Crystal record: MnGaSe2Br (P2/m)

MnGaSe2Br was modelled from CdGaSe2Br (P2/m; itself a randomly generated crystal) by replacing Cd by Mn.

How was it computed?
PBEsol: plane-wave DFT (VASP), gave the structure
PET-OMat-S: machine-learned potential, relaxed for itself
r2SCAN: meta-GGA DFT (VASP), at the PBEsol geometry

Computing times, on virtual CPUs of a shared server
Method | k-points | One run
PBEsol (VASP) | 8×9×4 | 5.3 min on 1 CPU
r2SCAN (VASP) | 8×9×4 | 5.3 min on 4 CPUs
PET-OMat-S | n/a | under 1 s on 1 CPU
One run is the wall time to compute the 5-atom cell from scratch, at fixed geometry with those k-points, plus any analysis of its bands, orbitals and charges, which differs between methods.

A machine-learned potential finds that this structure, once disturbed, distorts and gains at least 126 meV per atom. The density of states is a broadened average over interpolated bands, and can be 20% or more from the value at the Fermi level itself. The formation energy's elemental references include the Br2 molecule and antiferromagnetic fcc Mn. Bulk MnGaSe2Br was computed with parallel spins. At its relaxed geometry under PBEsol, the lower of two antiparallel starts ends about 115 meV per magnetic atom lower, so the moment, gap and stability given are not the ground state's.

Where are the atoms?
The crystal is monoclinic (P2/m). Its primitive cell in JSON:
{"lattice_angstrom": [[4.1129, 0.0, -0.0483], [0.0, 3.6383, 0.0], [-1.26, 0.0, 7.9027]], "species": ["Ga", "Se", "Se", "Br", "Mn"], "fractional": [[0.5, 0.0, 0.5], [0.6531, 0.5, 0.3163], [0.3469, 0.5, 0.6837], [0.0, 0.0, 0.0], [0.5, 0.5, 0.0]]}

What does the calculation predict?
Method | Formation energy (eV/atom) | Spin moment per atom (μB) | Volume per atom (Å³) | Density of states at E_F (states/eV per atom)
PBEsol | −0.306 | 0.96 | 23.61 | 0.22
PET-OMat-S | −0.386 | n/a | 25.57 | n/a
r2SCAN | n/a | 1.00 | n/a | 0.04

It has no band gap in PBEsol, and the states at the Fermi level are mainly Mn d and Se p.

What is known of its stability?
At 0 K, PET-OMat-S finds it unstable, with imaginary vibration at the zone centre (down to 61i cm⁻¹).